Computed properties of LaScOSe2 (P4/nmm)

LaScOSe2 was built from LaInOSe2 (P4/nmm; itself a constructed crystal) by replacing In by Sc.

Structure relaxed by r2SCAN in the program VASP. Also run on that structure: the hybrid HSE06 (VASP). Relaxed separately: PBEsol (VASP) and the machine-learned potential MACE-MPA-0.

Computing times, on virtual CPUs of a shared Intel Xeon server
Method | k-points | One run
r2SCAN (VASP) | 6×6×2 | not given
r2SCAN (GPAW) | 6×6×2 | 27 min on 8 CPUs
PBEsol (VASP) | 6×6×2 | not given
MGGAC (VASP) | 6×6×2 | not given
PBE0 (VASP) | 3×3×1 | not given
HSE06 (VASP) | 3×3×1 | not given
MACE-MPA-0 | n/a | under 1 s on 1 CPU
One run is the wall time to compute the 10-atom cell from scratch, at fixed geometry with those k-points, plus any analysis of its bands, orbitals and charges, which differs between methods.

Property | Method and value
Band gap (eV) | r2SCAN gives 0.32, HSE06 gives 0.87, PBEsol gives 0.00
Formation energy (eV/atom) | r2SCAN gives −2.666, PBEsol gives −2.396, MACE-MPA-0 gives −2.427
Volume per atom (Å³) | r2SCAN gives 22.39, PBEsol gives 21.55, MACE-MPA-0 gives 22.27
Bulk modulus (GPa) | MACE-MPA-0 gives 73
Harmonic-mean electron mass (m_e) | r2SCAN gives 0.463
Harmonic-mean hole mass (m_e) | r2SCAN gives 0.71

In r2SCAN the valence edge is mainly Se p; the conduction edge is mainly Sc d. PBE0 typically makes a semiconductor's gap 0.5 eV too wide. The hybrid PBE0 in the program VASP disagrees on the band gap, giving 1.59 eV. mBJ in the program VASP has no result, as it failed a test of convergence.

At 0 K, MACE-MPA-0 finds no imaginary vibration in a supercell of 40 atoms.

The crystal is tetragonal (P4/nmm). Its primitive cell in fractional coordinates:
a, b, c = 4, 4, 13.989 Å; α, β, γ = 90°, 90°, 90°
O 0 0 0
O 0.5 0.5 0
Se 0.5 0 0.4108
Se 0 0.5 0.5892
Se 0.5 0 0.7896
Se 0 0.5 0.2104
Sc 0.5 0 0.6137
Sc 0 0.5 0.3863
La 0.5 0 0.09
La 0 0.5 0.91

La has 4 O at 2.36 Å; Sc has 6 Se at 2.46 to 2.85 Å.